Relaxed point defects in LaZnSbO (R-3m)

Each is one defect in a periodic cell, named by the atoms that it adds and removes. Nearby atoms may have rearranged, and its site needn't be the most stable one. Unless it was free, the lattice is the bulk crystal's, which may come from another functional.

Zn in place of one Sb atom (La14O14Sb13Zn15, charge -1), relaxed in r2SCAN:
56
Lattice="-10.6787 -3.6992 0 -8.543 7.3984 0 -2.1357 -1.2331 -11.1993" pbc="T T T"
O -10.624 -3.656 -10.364
O -4.338 0.058 -10.351
O -17.042 0.002 -10.323
O -8.541 0.031 -10.325
O -12.804 0.069 -10.321
O -14.982 3.697 -10.315
O -10.682 3.68 -10.328
La -12.799 -2.532 -9.732
La -8.528 -2.466 -9.749
La -14.937 1.235 -9.73
La -10.678 1.228 -9.75
La -19.253 1.298 -9.725
La -6.415 1.271 -9.749
La -12.779 4.983 -9.701
Zn -10.676 6.184 -7.683
Sb -14.9 -1.403 -7.355
Sb -10.696 -1.323 -7.387
Sb -6.488 -1.188 -7.402
Sb -17.052 2.404 -7.408
Sb -12.791 2.489 -7.369
Sb -8.678 2.583 -7.356
Zn -10.842 -3.954 -6.737
Zn -4.129 -0.334 -6.624
Zn -6.387 3.608 -6.559
Zn -14.966 3.714 -6.559
Zn -12.815 -0.027 -6.526
Zn -8.646 0.058 -6.506
Zn -10.799 3.99 -6.486
Zn -10.624 6.217 -5.1
Zn -14.937 -1.267 -4.59
Zn -10.664 -1.267 -4.63
Zn -6.374 -1.16 -4.633
Zn -17.1 2.523 -4.647
Zn -12.769 2.515 -4.58
Zn -8.563 2.517 -4.582
Sb -10.71 -3.706 -3.752
Sb -4.178 -0.029 -3.769
Sb -6.38 3.742 -3.762
Sb -14.938 3.752 -3.763
Sb -12.791 0.038 -3.745
Sb -8.539 0.04 -3.748
Sb -10.661 3.834 -3.735
La -8.538 -2.446 -1.468
La -2.124 1.242 -1.452
La -6.389 1.252 -1.451
La -14.942 1.261 -1.435
La -10.673 1.267 -1.425
La -12.806 4.966 -1.422
La -8.539 4.973 -1.426
O -6.374 -1.2 -0.861
O -8.529 2.451 -0.86
O -4.298 2.498 -0.859
O -10.664 -1.238 -0.842
O -17.07 2.489 -0.838
O -12.801 2.466 -0.843
O -10.654 6.2 -0.811

Zn in place of one Sb atom (La14O14Sb13Zn15, charge -3), relaxed in r2SCAN:
56
Lattice="-10.6787 -3.6992 0 -8.543 7.3984 0 -2.1357 -1.2331 -11.1993" pbc="T T T"
O -10.617 -3.64 -10.339
O -17.033 -0.019 -10.306
O -8.53 0.011 -10.327
O -12.808 0.119 -10.322
O -4.348 0.073 -10.328
O -10.667 3.625 -10.339
O -15.049 3.664 -10.32
La -12.813 -2.549 -9.651
La -8.527 -2.467 -9.733
La -14.945 1.242 -9.699
La -10.685 1.22 -9.742
La -6.413 1.252 -9.723
La -19.29 1.266 -9.643
La -12.712 4.97 -9.618
Zn -10.675 6.146 -7.731
Sb -14.969 -1.271 -7.381
Sb -10.665 -1.271 -7.399
Sb -6.385 -1.25 -7.388
Sb -12.774 2.429 -7.375
Sb -8.543 2.443 -7.374
Sb -17.095 2.495 -7.38
Zn -10.93 -3.855 -6.77
Zn -4.022 -0.155 -6.785
Zn -10.657 3.968 -6.796
Zn -12.814 -0.04 -6.56
Zn -14.915 3.678 -6.555
Zn -6.402 3.724 -6.554
Zn -8.527 -0.025 -6.546
Zn -10.681 6.191 -5.188
Zn -10.683 -1.267 -4.626
Zn -6.364 -1.158 -4.605
Zn -4.282 2.435 -4.594
Zn -17.142 2.54 -4.609
Zn -12.77 2.523 -4.603
Zn -8.613 2.528 -4.598
Sb -10.688 3.841 -3.75
Sb -10.768 -3.711 -3.743
Sb -12.816 0.039 -3.743
Sb -8.557 0.035 -3.748
Sb -4.178 -0.018 -3.747
Sb -14.955 3.744 -3.739
Sb -6.409 3.742 -3.746
La -6.386 1.238 -1.456
La -8.565 -2.453 -1.43
La -2.133 1.241 -1.415
La -14.958 1.263 -1.399
La -10.683 1.274 -1.419
La -12.795 4.961 -1.409
La -8.562 4.965 -1.427
O -6.384 -1.197 -0.858
O -8.527 2.415 -0.86
O -4.302 2.504 -0.85
O -10.67 -1.252 -0.8
O -17.083 2.488 -0.798
O -12.817 2.452 -0.84
O -10.641 6.184 -0.766

Zn in place of one Sb atom (La14O14Sb13Zn15, charge -2, atomic moments summing to 0.6 μB), relaxed in r2SCAN:
56
Lattice="-10.6787 -3.6992 0 -8.543 7.3984 0 -2.1357 -1.2331 -11.1993" pbc="T T T"
O -10.619 -3.652 -10.351
O -17.039 -0.007 -10.314
O -8.536 0.02 -10.325
O -12.807 0.096 -10.324
O -4.343 0.061 -10.339
O -10.682 3.647 -10.333
O -15.006 3.683 -10.314
La -12.812 -2.55 -9.684
La -8.527 -2.467 -9.739
La -14.94 1.238 -9.714
La -10.681 1.222 -9.744
La -19.277 1.28 -9.685
La -6.415 1.261 -9.734
La -12.755 4.974 -9.667
Zn -10.681 6.155 -7.712
Sb -14.934 -1.318 -7.372
Sb -10.683 -1.294 -7.395
Sb -6.434 -1.212 -7.394
Sb -17.074 2.451 -7.4
Sb -12.781 2.471 -7.369
Sb -8.603 2.508 -7.367
Zn -10.893 -3.906 -6.764
Zn -4.066 -0.223 -6.705
Zn -14.943 3.703 -6.555
Zn -6.396 3.672 -6.553
Zn -10.714 3.981 -6.621
Zn -12.812 -0.018 -6.548
Zn -8.586 0.016 -6.528
Zn -10.655 6.203 -5.14
Zn -10.671 -1.269 -4.632
Zn -6.37 -1.161 -4.622
Zn -4.27 2.432 -4.596
Zn -17.118 2.531 -4.64
Zn -12.774 2.514 -4.585
Zn -8.583 2.52 -4.583
Sb -10.735 -3.709 -3.751
Sb -4.184 -0.024 -3.757
Sb -6.392 3.743 -3.753
Sb -12.803 0.034 -3.744
Sb -8.548 0.035 -3.745
Sb -14.948 3.746 -3.748
Sb -10.676 3.829 -3.745
La -6.385 1.246 -1.452
La -8.555 -2.451 -1.447
La -2.128 1.239 -1.434
La -14.951 1.261 -1.415
La -10.676 1.27 -1.422
La -12.798 4.965 -1.414
La -8.55 4.963 -1.426
O -6.376 -1.2 -0.858
O -8.527 2.433 -0.861
O -4.3 2.499 -0.853
O -10.668 -1.25 -0.817
O -17.084 2.486 -0.82
O -12.809 2.461 -0.841
O -10.647 6.194 -0.793

Zn in place of one La atom (La13O14Sb14Zn15, charge -1), loosely relaxed in r2SCAN:
56
Lattice="-10.6787 -3.6992 0 -8.543 7.3984 0 -2.1357 -1.2331 -11.1993" pbc="T T T"
O -4.269 0.557 -10.37
O -15.451 3.386 -10.361
O -10.228 3.463 -10.379
O -10.662 -3.669 -10.343
O -17.099 -0.012 -10.35
O -12.814 -0.039 -10.344
O -8.57 0.017 -10.347
La -12.81 -2.402 -9.752
La -19.171 1.22 -9.755
La -15.007 1.163 -9.76
La -10.627 1.194 -9.765
La -6.413 1.272 -9.76
La -8.59 -2.505 -9.736
Zn -12.685 4.688 -9.676
Sb -12.839 2.695 -7.733
Sb -6.297 -1.296 -7.559
Sb -10.798 6.056 -7.59
Sb -10.673 -1.223 -7.387
Sb -8.526 2.425 -7.387
Sb -14.945 -1.221 -7.339
Sb -17.157 2.476 -7.332
Zn -12.795 0.148 -6.697
Zn -10.845 -3.722 -6.581
Zn -8.424 -0.063 -6.599
Zn -14.974 3.704 -6.557
Zn -4.244 -0.028 -6.498
Zn -10.664 3.65 -6.542
Zn -6.424 3.711 -6.488
Zn -12.808 2.544 -4.819
Zn -6.376 -1.194 -4.719
Zn -10.697 6.171 -4.745
Zn -14.974 -1.229 -4.578
Zn -10.671 -1.249 -4.637
Zn -17.104 2.504 -4.578
Zn -8.567 2.482 -4.638
Sb -12.807 0.072 -3.887
Sb -8.521 0.01 -3.802
Sb -14.91 3.743 -3.789
Sb -10.702 3.747 -3.767
Sb -10.735 -3.698 -3.729
Sb -4.237 -0.001 -3.717
Sb -6.437 3.73 -3.702
La -8.531 -2.446 -1.457
La -14.95 1.232 -1.485
La -10.675 1.219 -1.461
La -6.412 1.23 -1.457
La -8.503 4.916 -1.353
La -2.131 1.249 -1.32
La -12.846 4.918 -1.317
O -10.609 -1.24 -0.906
O -6.404 -1.181 -0.892
O -12.785 2.387 -0.896
O -8.606 2.428 -0.898
O -17.022 2.53 -0.899
O -4.311 2.465 -0.904
O -10.682 6.167 -0.439

Zn in place of one La atom (La13O14Sb14Zn15, charge -2, atomic moments summing to 0.6 μB), relaxed in r2SCAN:
56
Lattice="-10.6787 -3.6992 0 -8.543 7.3984 0 -2.1357 -1.2331 -11.1993" pbc="T T T"
O -4.276 0.578 -10.396
O -15.478 3.382 -10.38
O -10.194 3.44 -10.4
O -10.657 -3.665 -10.333
O -17.089 -0.005 -10.34
O -12.815 -0.03 -10.331
O -8.582 0.022 -10.335
La -19.172 1.218 -9.752
La -6.416 1.278 -9.751
Zn -12.754 4.815 -9.778
La -8.596 -2.502 -9.727
La -12.816 -2.404 -9.748
La -14.994 1.188 -9.747
La -10.635 1.205 -9.75
Sb -6.289 -1.297 -7.59
Sb -12.824 2.615 -7.618
Sb -10.779 6.092 -7.587
Sb -10.687 -1.242 -7.362
Sb -8.529 2.426 -7.359
Sb -14.93 -1.201 -7.334
Sb -17.136 2.472 -7.324
Zn -10.82 -3.744 -6.56
Zn -8.426 -0.095 -6.622
Zn -4.249 0.008 -6.555
Zn -12.783 0.165 -6.62
Zn -14.953 3.708 -6.565
Zn -10.669 3.699 -6.555
Zn -6.414 3.703 -6.484
Zn -6.391 -1.214 -4.781
Zn -12.808 2.449 -4.799
Zn -10.669 6.181 -4.773
Zn -10.674 -1.252 -4.612
Zn -17.093 2.506 -4.574
Zn -8.579 2.48 -4.606
Zn -4.299 2.462 -4.576
Sb -12.815 0.014 -3.776
Sb -8.515 0 -3.797
Sb -4.255 -0.023 -3.757
Sb -14.894 3.734 -3.788
Sb -10.721 3.742 -3.769
Sb -10.716 -3.701 -3.706
Sb -6.434 3.729 -3.693
La -8.524 -2.446 -1.453
La -14.946 1.243 -1.476
La -10.676 1.221 -1.454
La -6.416 1.232 -1.45
La -2.138 1.255 -1.356
La -8.53 4.918 -1.369
La -12.837 4.931 -1.338
O -10.594 -1.241 -0.892
O -6.407 -1.161 -0.883
O -12.78 2.384 -0.887
O -8.613 2.412 -0.89
O -17.011 2.547 -0.889
O -4.34 2.462 -0.89
O -10.694 6.155 -0.639
